Relaxed structures from a DFT study of interstitial H near the interface of SiO2 on Si(110)

They can include metastable forms and reference structures, such as a clean host or a free molecule. Learned potentials proposed many of the starting structures, and made any amorphous part.

A periodic cell (H7O73Si152, charge -1), relaxed in r2SCAN:
232
Lattice="10.8886 0 0 0 11.5491 0 -0.1241 0.8352 31.0585" pbc="T T T"
Si 1.523 4.103 0.533
Si 1.503 0.322 0.614
Si 7.928 2.164 0.628
Si 7.961 6.087 0.641
Si 2.868 6.052 0.683
Si 1.438 7.903 0.674
Si 2.726 9.873 0.707
Si 6.631 0.213 0.837
Si 2.908 2.206 0.769
Si 6.673 4.138 0.85
Si 8.074 9.931 0.809
Si 6.689 8.041 0.859
Si 9.503 2.204 2.432
Si 0.032 4.119 2.431
Si 9.52 6.043 2.449
Si 0.014 0.302 2.492
Si -0.005 7.961 2.551
Si 9.543 9.912 2.623
Si 4.07 6.045 2.701
Si 3.993 9.888 2.695
Si 5.347 0.253 2.765
Si 4.051 2.21 2.791
Si 5.4 4.123 2.783
Si 5.384 7.998 2.775
Si 1.292 0.285 4.508
Si 8.184 2.199 4.45
Si 1.284 4.13 4.474
Si 8.188 6.044 4.458
Si 1.296 7.966 4.534
Si 6.816 0.274 4.579
Si 2.635 2.21 4.621
Si 6.833 4.123 4.599
Si 2.653 6.046 4.561
Si 6.827 7.972 4.601
Si 2.635 9.9 4.581
Si 8.18 9.902 4.559
Si 9.495 2.2 6.42
Si 10.851 4.128 6.427
Si 9.493 6.049 6.428
Si 5.421 0.279 6.482
Si 10.851 0.279 6.457
Si 4.052 2.206 6.5
Si 5.43 4.124 6.492
Si 4.053 6.043 6.467
Si 5.422 7.97 6.494
Si 10.851 7.969 6.473
Si 4.052 9.899 6.472
Si 9.503 9.899 6.494
Si 1.34 0.278 8.379
Si 6.768 0.276 8.408
Si 2.696 2.207 8.416
Si 8.132 2.2 8.355
Si 1.322 4.124 8.366
Si 6.769 4.123 8.417
Si 2.698 6.041 8.394
Si 8.129 6.049 8.362
Si 1.34 7.968 8.392
Si 6.767 7.971 8.424
Si 2.697 9.898 8.402
Si 8.127 9.897 8.405
Si 9.506 2.205 10.271
Si -0.011 4.125 10.312
Si 5.406 4.123 10.338
Si 4.042 6.047 10.332
Si 9.503 6.042 10.276
Si -0.024 7.967 10.32
Si 5.406 7.972 10.348
Si 4.05 9.896 10.335
Si 9.509 9.895 10.312
Si -0.028 11.824 10.304
Si 5.4 11.825 10.325
Si 4.035 2.202 10.352
Si 2.637 2.238 12.246
Si 8.135 2.184 12.187
Si 6.787 4.124 12.243
Si 2.659 6.01 12.235
Si 8.14 6.06 12.197
Si 8.156 9.895 12.237
Si 1.335 11.82 12.234
Si 6.78 11.806 12.226
Si 1.222 4.132 12.327
Si 1.335 7.964 12.257
Si 6.779 7.986 12.268
Si 2.686 9.894 12.26
Si 9.49 2.14 14.093
Si 4.065 2.179 14.117
Si 4.08 6.066 14.117
Si 9.469 6.1 14.12
Si 5.408 11.813 14.141
Si 5.409 4.11 14.159
Si -0.027 7.979 14.186
Si 5.407 7.994 14.201
Si 4.027 9.899 14.209
Si 9.496 9.886 14.18
Si -0.025 11.801 14.16
Si 10.692 4.118 14.434
H 9.814 4.109 15.853
Si 8.192 2.176 16.029
Si 1.534 4.104 16.001
Si 2.746 6.074 16.033
Si 8.061 6.074 15.999
Si 2.799 2.151 16.078
Si 6.797 4.094 16.057
Si 8.063 9.903 16.059
Si 1.323 11.849 16.107
Si 6.759 11.845 16.06
Si 1.304 7.961 16.154
Si 6.684 7.992 16.195
Si 2.665 9.896 16.17
Si 9.507 5.938 17.801
Si 9.629 2.34 17.906
Si 0.181 4.196 17.86
Si 4.134 2.17 18.026
Si 5.462 4.107 18.009
Si 4.037 5.984 17.977
Si 10.685 7.966 18.003
Si 9.422 9.963 17.95
Si -0.058 11.832 18.038
Si 5.449 11.777 18.009
Si 5.276 7.941 18.163
Si 3.975 9.966 18.168
O 8.599 2.766 19.136
O 8.601 5.523 19.135
H 3.22 2.187 19.209
O 0.96 4.333 19.344
O 3.08 5.923 19.317
O 6.434 11.685 19.335
O 6.376 4.139 19.398
O 8.55 10.077 19.361
O 0.844 11.62 19.411
O 6.107 7.681 19.592
O 3.101 10.267 19.554
Si 7.964 4.146 19.703
Si 1.886 5.331 20.219
Si 0.273 7.927 20.288
Si 7.446 10.837 20.254
Si 1.744 10.663 20.358
O 1.044 6.584 20.805
O 1.02 9.284 20.787
H 9.832 7.928 20.93
Si 6.118 8.186 21.116
O 6.683 9.701 21.127
O 8.289 4.128 21.268
O 8.099 11.886 21.301
O 2.497 4.528 21.477
O 1.957 11.467 21.741
O 4.633 8.225 21.785
O 6.976 7.199 22.101
O 3.108 2.108 22.38
O 4.958 3.99 22.366
Si 3.361 3.699 22.524
Si 8.74 4.602 22.719
Si 7.711 0.837 22.786
O 6.613 2.015 22.789
O 9.196 6.164 22.808
Si 2.093 0.983 22.941
O 9.983 3.728 23.242
Si 8.103 7.269 23.277
O 0.721 1.694 23.434
Si 6.095 3.42 23.383
Si 4.45 8.339 23.388
O 8.42 8.863 23.45
O 9.04 1.286 23.561
O 7.385 4.375 23.605
O 7.031 11.173 23.581
O 3.2 9.271 23.765
Si 10.222 2.298 23.964
O 4.132 6.864 24.002
O 5.817 8.936 24.039
O 2.944 4.06 24.061
Si 7.232 9.715 24.195
O 2.695 11.778 24.252
H 0.387 9.205 24.509
O 0.786 10.069 24.62
O 5.356 3.278 24.832
O 7.825 6.849 24.841
Si 2.386 10.266 24.75
Si 3.906 3.801 25.346
Si 3.615 6.699 25.532
O 10.133 2.539 25.574
O 2.01 6.962 25.625
O 7.599 9.918 25.759
O 10.291 7.161 25.911
O 9.078 4.887 26.131
O 4.008 5.236 26.104
Si 8.812 6.481 26.075
H 6.697 0.71 26.283
O 3.272 2.681 26.307
O 2.863 10.025 26.287
O 4.371 7.847 26.37
Si 9.468 3.44 26.742
Si 0.812 7.034 26.707
Si 6.779 10.887 26.782
O 5.309 10.283 26.965
Si 4.072 9.28 27.063
O 8.13 2.8 27.407
O 8.138 7.045 27.429
O 1.374 1.302 27.572
Si 2.653 2.272 27.728
O 0.887 5.746 27.653
O 1.024 8.294 27.682
O 10.479 3.581 28.004
O 7.484 10.863 28.237
O 9.867 12.021 28.348
O 2.181 3.621 28.5
O 9.694 9.418 28.498
O 3.739 1.472 28.627
Si 0.801 4.459 28.604
O 3.854 8.902 28.626
O 7.369 4.955 28.701
Si 0.545 12.117 28.748
O 5.924 2.837 28.848
Si 7.447 3.356 28.77
Si 7.412 6.553 28.781
O 5.903 7.145 28.857
Si 0.369 9.173 28.851
O 1.12 10.609 28.914
Si 8.938 10.799 28.888
Si 4.756 7.998 29.63
Si 4.805 2.051 29.696
O 8.298 2.916 30.089
O 0.565 4.877 30.148
O 8.29 6.983 30.086
O 0.677 1.329 30.173
O 0.485 8.502 30.313
O 3.759 6.999 30.428
O 5.532 0.887 30.548
O 8.859 10.88 30.494
O 5.516 8.999 30.642
H 3.538 10.708 30.619
O 4.007 3.032 30.704
H 5.592 5.034 30.774

A periodic cell (H7O73Si152, charge -1), relaxed in r2SCAN:
232
Lattice="10.8886 0 0 0 11.5491 0 -0.1241 0.8352 31.0585" pbc="T T T"
Si 1.524 4.103 0.534
Si 1.502 0.323 0.609
Si 7.927 2.166 0.621
Si 7.961 6.084 0.627
Si 2.868 6.054 0.677
Si 1.437 7.905 0.673
Si 2.725 9.875 0.706
Si 6.631 0.214 0.839
Si 2.909 2.206 0.767
Si 6.668 4.139 0.841
Si 8.075 9.933 0.806
Si 6.694 8.041 0.855
Si 9.5 2.209 2.421
Si 0.028 4.124 2.431
Si 9.514 6.046 2.443
Si 0.011 0.307 2.487
Si -0.01 7.965 2.547
Si 9.54 9.917 2.62
Si 4.066 6.05 2.696
Si 3.99 9.891 2.694
Si 5.343 0.257 2.764
Si 4.046 2.215 2.791
Si 5.395 4.128 2.777
Si 5.382 8.001 2.77
Si 8.177 2.205 4.435
Si 1.284 0.291 4.506
Si 1.277 4.138 4.476
Si 8.18 6.05 4.453
Si 1.286 7.973 4.531
Si 6.808 0.281 4.58
Si 2.627 2.216 4.619
Si 6.826 4.13 4.594
Si 2.645 6.054 4.555
Si 6.822 7.98 4.599
Si 2.627 9.905 4.579
Si 8.174 9.911 4.555
Si 9.482 2.205 6.402
Si 10.836 4.136 6.429
Si 9.48 6.06 6.431
Si 5.407 0.288 6.481
Si 10.843 0.287 6.456
Si 4.039 2.215 6.499
Si 5.417 4.133 6.487
Si 4.044 6.055 6.459
Si 5.413 7.981 6.49
Si 10.839 7.98 6.471
Si 4.04 9.907 6.472
Si 9.492 9.91 6.491
Si 8.114 2.21 8.322
Si 1.326 0.285 8.386
Si 6.748 0.29 8.407
Si 2.685 2.213 8.419
Si 1.321 4.139 8.364
Si 6.752 4.131 8.412
Si 2.687 6.059 8.385
Si 8.105 6.058 8.36
Si 1.324 7.982 8.39
Si 6.75 7.987 8.424
Si 2.686 9.907 8.405
Si 8.107 9.915 8.398
Si 9.469 2.215 10.237
Si 5.398 0.279 10.341
Si 10.836 0.293 10.301
Si 4.036 2.21 10.346
Si 5.4 4.14 10.344
Si 10.836 4.135 10.281
Si 4.033 6.062 10.319
Si 9.468 6.058 10.28
Si 10.822 7.984 10.302
Si 4.027 9.909 10.346
Si 9.478 9.915 10.308
Si 5.392 7.989 10.354
Si 8.119 2.207 12.185
Si 1.302 4.139 12.219
Si 2.641 6.078 12.217
Si 8.107 6.061 12.204
Si 1.273 7.983 12.239
Si 8.122 9.911 12.233
Si 1.296 11.83 12.248
Si 2.654 2.206 12.256
Si 6.761 4.13 12.264
Si 6.758 7.995 12.281
Si 2.638 9.89 12.261
Si 6.762 11.834 12.26
Si 4.062 2.191 14.144
Si 9.512 2.211 14.057
Si 4.023 6.1 14.115
Si 9.472 6.064 14.126
Si -0.043 4.136 14.154
Si 5.363 4.149 14.165
Si -0.053 7.982 14.201
Si 5.38 8.004 14.209
Si 3.968 9.887 14.201
Si 9.477 9.906 14.165
Si -0.046 11.83 14.191
Si 5.362 11.797 14.156
Si 7.49 2.207 15.164
Si 1.445 4.123 15.988
Si 2.7 6.082 16.049
Si 8.075 6.052 16.017
Si 2.747 2.173 16.076
Si 6.695 4.173 16.084
Si 8.082 9.916 16.061
Si 6.697 11.786 16.07
Si 1.308 11.851 16.133
Si 1.273 7.969 16.176
Si 6.72 7.996 16.176
Si 2.644 9.892 16.181
H 9.405 2.26 16.633
Si 9.501 5.942 17.851
Si 4.088 2.185 18.024
Si 0.251 4.25 17.951
Si 4.028 6.025 17.991
Si 10.673 7.975 18.047
Si 9.412 9.979 17.974
Si 5.417 11.793 18.029
Si 9.833 2.355 18.057
Si 5.411 4.124 18.06
Si 5.314 7.955 18.128
Si -0.005 11.808 18.111
Si 3.984 9.954 18.165
O 8.502 2.765 18.95
H 3.181 2.181 19.213
O 8.566 5.512 19.156
O 1.119 4.431 19.349
O 8.494 10.094 19.349
O 6.339 4.129 19.444
O 3.137 6.109 19.386
O 0.921 11.569 19.449
O 6.375 11.715 19.378
O 6.108 7.685 19.577
O 3.145 10.177 19.59
Si 7.938 4.107 19.673
Si 1.974 5.44 20.274
Si 0.27 7.946 20.338
Si 7.404 10.848 20.261
Si 1.811 10.62 20.404
O 1.041 6.612 20.876
O 1.035 9.28 20.858
H 9.821 7.958 20.963
Si 6.113 8.175 21.106
O 6.66 9.699 21.133
O 8.37 4.003 21.218
O 8.088 11.886 21.301
O 2.579 4.607 21.509
O 4.634 8.197 21.789
O 2.046 11.448 21.766
O 6.985 7.18 22.07
O 3.102 2.139 22.365
O 4.997 3.975 22.384
Si 3.397 3.718 22.543
Si 8.779 4.548 22.667
O 9.201 6.12 22.733
Si 7.722 0.811 22.8
O 6.601 1.966 22.835
Si 2.134 0.986 22.951
O 10.03 3.707 23.229
Si 8.121 7.225 23.238
O 0.742 1.657 23.441
Si 6.122 3.394 23.402
Si 4.468 8.322 23.393
O 8.451 8.816 23.431
O 9.058 1.279 23.551
O 7.43 4.332 23.559
O 7.079 11.127 23.59
O 3.24 9.281 23.777
Si 10.246 2.278 23.963
O 4.131 6.851 24.008
O 5.851 8.894 24.03
O 2.981 4.058 24.082
Si 7.269 9.663 24.192
O 2.754 11.799 24.264
H 0.421 9.242 24.486
O 0.824 10.105 24.594
O 7.851 6.796 24.801
Si 2.425 10.285 24.751
O 5.397 3.297 24.86
Si 3.94 3.804 25.37
Si 3.62 6.695 25.542
O 10.144 2.522 25.571
O 2.014 6.947 25.631
O 7.628 9.86 25.759
O 10.295 7.148 25.904
O 9.092 4.867 26.127
O 4.026 5.24 26.127
Si 8.819 6.458 26.059
H 6.755 12.221 26.235
O 3.302 2.678 26.32
O 2.872 10.035 26.294
O 4.374 7.852 26.367
Si 9.476 3.421 26.741
Si 0.812 7.024 26.707
Si 6.81 10.858 26.759
O 5.328 10.281 26.934
Si 4.085 9.286 27.059
O 8.133 2.787 27.401
O 8.126 7.027 27.402
O 1.38 1.299 27.564
Si 2.66 2.267 27.732
O 0.878 5.738 27.657
O 1.026 8.288 27.676
O 10.484 3.563 28.004
O 7.492 10.85 28.224
O 9.873 12.015 28.34
O 2.184 3.618 28.498
O 9.699 9.413 28.496
O 3.735 1.461 28.638
Si 0.8 4.45 28.607
O 3.869 8.915 28.621
O 7.362 4.946 28.684
Si 0.551 12.113 28.74
O 5.921 2.826 28.837
Si 7.443 3.348 28.76
Si 7.408 6.545 28.764
O 5.902 7.144 28.847
Si 0.374 9.169 28.846
O 1.126 10.605 28.905
Si 8.943 10.794 28.884
Si 4.761 8 29.626
Si 4.806 2.045 29.698
O 8.293 2.913 30.081
O 0.562 4.867 30.149
O 8.288 6.975 30.069
O 0.682 1.326 30.165
O 0.489 8.5 30.309
O 3.757 7.007 30.42
O 5.535 0.884 30.549
O 8.857 10.882 30.488
O 5.524 8.999 30.636
H 3.538 10.707 30.619
O 4.011 3.031 30.704
H 5.591 5.034 30.762

A periodic cell (H7O73Si152, net moment 1 μB), relaxed in r2SCAN:
232
Lattice="10.8886 0 0 0 11.5491 0 -0.1241 0.8352 31.0585" pbc="T T T"
Si 1.525 4.101 0.527
Si 1.505 0.321 0.602
Si 7.93 2.163 0.617
Si 7.965 6.086 0.633
Si 2.868 6.05 0.676
Si 1.44 7.903 0.665
Si 2.728 9.873 0.695
Si 6.632 0.213 0.826
Si 2.91 2.205 0.758
Si 6.676 4.137 0.839
Si 8.075 9.932 0.8
Si 6.695 8.04 0.854
Si 9.506 2.204 2.422
Si 0.033 4.12 2.426
Si 9.524 6.045 2.442
Si 0.017 0.303 2.481
Si -0.001 7.963 2.544
Si 9.546 9.914 2.614
Si 4.073 6.046 2.693
Si 3.996 9.889 2.684
Si 5.348 0.254 2.755
Si 4.055 2.212 2.78
Si 5.403 4.124 2.772
Si 5.385 7.999 2.769
Si 8.186 2.201 4.438
Si 8.19 6.047 4.449
Si 1.296 0.287 4.495
Si 1.29 4.131 4.465
Si 1.3 7.969 4.524
Si 8.182 9.905 4.548
Si 6.819 0.276 4.568
Si 2.639 2.211 4.609
Si 6.837 4.126 4.588
Si 2.655 6.049 4.551
Si 6.83 7.976 4.592
Si 2.638 9.902 4.571
Si 10.855 0.281 6.441
Si 9.499 2.201 6.406
Si 10.85 4.131 6.416
Si 9.497 6.055 6.42
Si 5.425 0.282 6.47
Si 4.058 2.209 6.485
Si 5.434 4.129 6.48
Si 4.058 6.048 6.452
Si 5.426 7.975 6.483
Si 10.855 7.974 6.463
Si 4.056 9.904 6.462
Si 9.506 9.903 6.482
Si 8.135 2.205 8.34
Si 1.334 4.131 8.346
Si 1.343 0.281 8.362
Si 6.773 0.28 8.395
Si 2.7 2.209 8.399
Si 6.776 4.13 8.402
Si 2.702 6.053 8.376
Si 8.132 6.057 8.351
Si 1.344 7.977 8.38
Si 6.77 7.978 8.413
Si 2.705 9.903 8.395
Si 8.132 9.903 8.393
Si -0.025 0.28 10.284
Si 5.412 0.279 10.316
Si 4.052 2.206 10.324
Si 9.5 2.205 10.262
Si -0.031 4.135 10.272
Si 5.411 4.134 10.32
Si 4.053 6.057 10.306
Si 9.498 6.062 10.274
Si -0.017 7.979 10.31
Si 5.417 7.979 10.341
Si 4.057 9.9 10.331
Si 9.509 9.901 10.303
Si 2.678 2.205 12.232
Si 8.129 2.212 12.181
Si 1.326 4.138 12.203
Si 6.779 4.143 12.23
Si 2.696 6.058 12.226
Si 8.142 6.066 12.204
Si 8.15 9.904 12.224
Si 1.335 11.815 12.214
Si 6.784 11.822 12.224
Si 1.333 7.981 12.255
Si 6.776 7.995 12.272
Si 2.7 9.901 12.261
Si 4.079 2.195 14.122
Si 9.505 2.188 14.077
Si -0.026 4.116 14.128
Si 4.08 6.086 14.134
Si 9.5 6.056 14.125
Si -0.045 11.805 14.114
Si 5.42 11.829 14.143
Si 5.416 4.129 14.154
Si -0.026 7.976 14.191
Si 5.409 8.013 14.212
Si 4.019 9.928 14.228
Si 9.488 9.882 14.163
Si 8.214 2.19 16.026
Si 1.472 4.144 15.956
Si 2.712 6.11 16.026
Si 8.078 6.055 15.996
Si 1.188 0.496 16.134
Si 2.807 2.22 16.075
Si 6.79 4.096 16.064
Si 8.075 9.908 16.055
Si 6.777 11.857 16.061
Si 1.295 8.011 16.159
Si 6.701 7.992 16.193
Si 2.64 9.954 16.176
H 0.116 1.754 16.261
Si 9.514 5.935 17.815
Si 9.641 2.311 17.935
Si 0.184 4.171 17.857
Si 4.134 2.201 18.028
Si 5.459 4.135 18.021
Si 4.016 6.003 17.968
Si 10.697 7.956 18.026
Si 9.401 9.929 17.971
Si 5.454 11.809 18.009
Si 10.811 11.794 18.14
Si 5.27 7.956 18.155
Si 3.969 10.001 18.157
O 8.569 2.79 19.11
O 8.607 5.538 19.143
H 3.213 2.205 19.205
O 1.006 4.314 19.296
O 3.075 5.955 19.319
O 6.427 11.71 19.336
O 6.368 4.185 19.406
O 8.505 10.058 19.358
O 0.8 11.551 19.504
O 6.074 7.691 19.591
O 3.119 10.301 19.552
Si 7.957 4.162 19.713
Si 1.9 5.311 20.213
Si 0.29 7.902 20.321
Si 7.421 10.841 20.263
Si 1.775 10.626 20.413
O 1.008 6.522 20.806
O 1.112 9.211 20.817
H 9.849 7.953 20.956
Si 6.094 8.19 21.123
O 6.641 9.713 21.121
O 8.3 4.127 21.268
O 8.099 11.88 21.298
O 2.516 4.489 21.447
O 4.612 8.222 21.792
O 1.987 11.434 21.783
O 6.972 7.205 22.087
O 3.125 2.088 22.385
O 4.969 3.981 22.358
Si 3.376 3.681 22.521
Si 8.745 4.603 22.725
Si 7.719 0.834 22.79
O 6.625 2.015 22.786
O 9.191 6.168 22.796
Si 2.108 0.976 22.968
O 9.991 3.728 23.238
Si 8.097 7.271 23.272
O 0.732 1.698 23.428
Si 6.101 3.415 23.385
Si 4.44 8.341 23.4
O 8.415 8.864 23.441
O 9.056 1.282 23.549
O 7.389 4.374 23.604
O 7.035 11.172 23.58
O 3.198 9.28 23.781
Si 10.231 2.297 23.962
O 2.949 4.058 24.049
O 4.126 6.864 24.005
O 5.817 8.934 24.031
Si 7.231 9.713 24.197
O 2.695 11.782 24.286
H 0.357 9.224 24.62
O 0.78 10.085 24.623
O 5.355 3.275 24.828
O 7.824 6.847 24.835
Si 2.38 10.267 24.774
Si 3.905 3.799 25.342
Si 3.613 6.696 25.537
O 10.137 2.538 25.57
O 2.008 6.958 25.628
O 7.596 9.914 25.76
O 10.291 7.167 25.904
O 9.084 4.888 26.123
O 4.006 5.231 26.101
Si 8.814 6.482 26.069
H 6.693 0.707 26.28
O 3.264 2.679 26.297
O 2.851 10.014 26.308
O 4.371 7.843 26.374
Si 9.469 3.44 26.737
Si 0.808 7.03 26.708
Si 6.773 10.885 26.783
O 5.304 10.28 26.962
Si 4.07 9.274 27.071
O 8.128 2.801 27.396
O 8.139 7.043 27.423
O 1.373 1.297 27.566
Si 2.65 2.269 27.721
O 0.877 5.74 27.651
O 1.02 8.289 27.684
O 10.475 3.574 28.003
O 7.478 10.862 28.238
O 9.864 12.019 28.341
O 2.178 3.617 28.496
O 9.689 9.416 28.493
O 3.739 1.472 28.619
Si 0.797 4.454 28.601
O 3.854 8.896 28.633
O 7.376 4.954 28.7
Si 0.542 12.115 28.741
O 5.925 2.838 28.841
Si 7.448 3.355 28.76
Si 7.417 6.552 28.776
Si 0.363 9.171 28.849
O 5.909 7.144 28.858
O 1.115 10.607 28.915
Si 8.935 10.797 28.882
Si 4.761 7.992 29.631
Si 4.805 2.051 29.686
O 8.299 2.911 30.081
O 0.563 4.872 30.146
O 8.297 6.984 30.082
O 0.674 1.33 30.166
O 0.478 8.501 30.313
O 3.766 6.99 30.429
O 5.531 0.888 30.542
O 8.862 10.88 30.49
O 5.515 8.996 30.645
H 3.545 10.708 30.612
O 4.01 3.032 30.698
H 5.593 5.034 30.766

A periodic cell (H7O73Si152, net moment 1 μB), relaxed in r2SCAN:
232
Lattice="10.8886 0 0 0 11.5491 0 -0.1241 0.8352 31.0585" pbc="T T T"
Si 1.525 4.101 0.531
Si 1.504 0.322 0.604
Si 7.928 2.167 0.624
Si 7.961 6.086 0.633
Si 2.868 6.053 0.674
Si 1.439 7.904 0.668
Si 2.727 9.874 0.699
Si 6.639 0.214 0.842
Si 2.911 2.205 0.765
Si 6.671 4.14 0.844
Si 8.077 9.93 0.803
Si 6.691 8.042 0.852
Si 9.504 2.209 2.428
Si 0.031 4.124 2.431
Si 9.519 6.048 2.443
Si 0.015 0.307 2.485
Si -0.004 7.965 2.546
Si 9.546 9.916 2.617
Si 4.069 6.049 2.694
Si 3.993 9.892 2.688
Si 5.347 0.257 2.765
Si 4.051 2.213 2.789
Si 5.398 4.127 2.778
Si 5.382 8.001 2.768
Si 8.182 2.206 4.446
Si 1.29 0.292 4.501
Si 1.285 4.137 4.472
Si 8.185 6.051 4.45
Si 1.295 7.973 4.527
Si 6.816 0.281 4.577
Si 2.633 2.215 4.616
Si 6.832 4.13 4.594
Si 2.651 6.053 4.554
Si 6.825 7.98 4.593
Si 2.633 9.907 4.574
Si 8.179 9.909 4.551
Si 10.848 0.287 6.449
Si 9.493 2.208 6.416
Si 10.843 4.138 6.423
Si 9.49 6.062 6.422
Si 5.419 0.288 6.478
Si 4.051 2.215 6.492
Si 5.426 4.135 6.486
Si 4.052 6.054 6.457
Si 5.419 7.982 6.485
Si 10.849 7.98 6.467
Si 4.049 9.91 6.465
Si 9.5 9.909 6.487
Si 1.334 0.288 8.373
Si 6.763 0.289 8.403
Si 2.692 2.215 8.406
Si 8.126 2.213 8.35
Si 1.327 4.138 8.355
Si 6.767 4.138 8.409
Si 2.696 6.059 8.384
Si 8.122 6.065 8.352
Si 1.337 7.984 8.384
Si 6.76 7.987 8.416
Si 2.697 9.912 8.398
Si 8.122 9.911 8.396
Si -0.038 0.289 10.295
Si 5.404 0.291 10.326
Si 4.041 2.217 10.332
Si 9.49 2.213 10.274
Si -0.041 4.143 10.281
Si 5.406 4.139 10.331
Si 4.047 6.064 10.316
Si 9.489 6.069 10.27
Si -0.029 7.988 10.31
Si 5.404 7.992 10.344
Si 4.044 9.915 10.336
Si 9.496 9.909 10.307
Si 2.661 2.221 12.238
Si 8.132 2.212 12.205
Si 6.775 4.141 12.245
Si 1.307 4.153 12.22
Si 2.681 6.068 12.232
Si 8.129 6.073 12.195
Si 8.142 9.912 12.232
Si 1.31 11.839 12.232
Si 6.775 11.83 12.236
Si 1.321 7.994 12.251
Si 6.767 8.001 12.27
Si 2.675 9.925 12.26
Si 4.052 2.2 14.131
Si 9.508 2.217 14.112
Si 4.062 6.076 14.142
Si 9.468 6.088 14.12
Si 5.4 4.128 14.163
Si -0.045 4.151 14.158
Si -0.037 7.993 14.182
Si 5.374 8.02 14.188
Si 4.011 9.929 14.209
Si 9.484 9.909 14.167
Si -0.039 11.834 14.166
Si 5.405 11.842 14.153
Si 1.428 4.106 16.003
Si 2.705 6.056 16.05
Si 7.993 6.146 15.957
Si 8.056 9.943 16.043
Si 2.751 2.168 16.075
Si 8.208 2.245 16.05
Si 6.766 4.138 16.079
Si 1.297 7.962 16.141
Si 1.31 11.846 16.106
Si 6.774 11.897 16.064
Si 6.641 8.065 16.174
Si 2.66 9.9 16.176
H 9.664 4.671 16.643
Si 9.485 5.848 17.74
Si 9.4 9.93 17.942
Si 4.098 2.17 18.019
Si 9.626 2.307 17.967
Si 0.243 4.138 17.995
Si 5.423 4.102 18.035
Si 4.021 5.995 17.994
Si 10.672 7.919 17.972
Si -0.062 11.795 18.039
Si 5.452 11.796 18.007
Si 5.272 7.95 18.162
Si 3.981 9.975 18.166
O 8.51 5.402 18.988
H 3.198 2.168 19.211
O 8.542 2.674 19.163
O 8.526 10.06 19.344
O 6.426 11.691 19.335
O 6.32 4.064 19.434
O 1.148 4.216 19.384
O 3.099 5.994 19.36
O 0.842 11.588 19.402
O 6.105 7.666 19.579
O 3.121 10.282 19.553
Si 7.915 4.072 19.699
Si 1.946 5.325 20.265
Si 0.249 7.884 20.271
Si 7.433 10.827 20.253
Si 1.748 10.638 20.353
O 1.038 9.232 20.72
O 0.979 6.517 20.774
H 9.813 7.924 20.916
Si 6.12 8.164 21.114
O 6.661 9.689 21.108
O 8.317 4.159 21.237
O 8.104 11.861 21.298
O 2.562 4.591 21.547
O 1.938 11.436 21.736
O 4.639 8.182 21.785
O 7.006 7.184 22.076
O 3.088 2.1 22.336
O 4.985 3.952 22.389
Si 3.39 3.675 22.555
Si 8.761 4.592 22.708
Si 7.727 0.806 22.792
O 6.644 1.996 22.796
O 9.22 6.152 22.802
Si 2.096 0.966 22.929
O 9.993 3.694 23.212
Si 8.121 7.256 23.27
O 0.733 1.675 23.438
Si 6.125 3.394 23.405
Si 4.458 8.309 23.391
O 8.434 8.85 23.439
O 9.062 1.245 23.559
O 7.411 4.36 23.592
O 7.033 11.144 23.574
O 3.216 9.254 23.757
Si 10.229 2.275 23.961
O 4.134 6.836 24.007
O 5.834 8.899 24.026
O 2.976 4 24.095
Si 7.242 9.688 24.194
O 2.72 11.762 24.225
H 0.368 9.222 24.635
O 0.799 10.078 24.591
Si 2.4 10.255 24.738
O 7.839 6.835 24.831
O 5.4 3.261 24.859
Si 3.947 3.774 25.378
Si 3.628 6.678 25.543
O 10.13 2.531 25.566
O 2.023 6.934 25.64
O 7.607 9.896 25.756
O 10.302 7.157 25.909
O 9.091 4.88 26.127
O 4.035 5.219 26.117
Si 8.823 6.473 26.072
O 3.321 2.655 26.342
O 2.865 10.01 26.276
H 6.72 12.246 26.267
O 4.383 7.838 26.366
Si 9.47 3.43 26.739
Si 0.819 7.018 26.714
Si 6.787 10.876 26.772
O 5.311 10.282 26.942
Si 4.079 9.273 27.054
O 8.128 2.796 27.401
O 8.143 7.034 27.423
O 1.378 1.294 27.569
Si 2.66 2.257 27.747
O 0.879 5.734 27.664
O 1.029 8.285 27.682
O 10.481 3.562 28.002
O 7.483 10.85 28.232
O 9.867 12.013 28.34
O 2.181 3.61 28.506
O 9.695 9.41 28.493
Si 0.798 4.443 28.609
O 3.861 8.903 28.618
O 3.727 1.451 28.662
O 7.358 4.948 28.695
Si 0.544 12.111 28.742
O 5.922 2.821 28.843
Si 7.441 3.35 28.763
Si 7.413 6.547 28.774
Si 0.369 9.167 28.847
O 5.908 7.147 28.854
O 1.119 10.603 28.913
Si 8.938 10.79 28.881
Si 4.76 7.999 29.624
Si 4.808 2.042 29.706
O 8.293 2.916 30.086
O 8.292 6.974 30.081
O 0.673 1.325 30.168
O 0.558 4.86 30.153
O 0.482 8.498 30.312
O 3.761 7.002 30.423
O 8.859 10.876 30.488
O 5.537 0.882 30.56
O 5.515 9.001 30.64
H 3.543 10.706 30.615
O 4.021 3.034 30.714
H 5.589 5.038 30.77
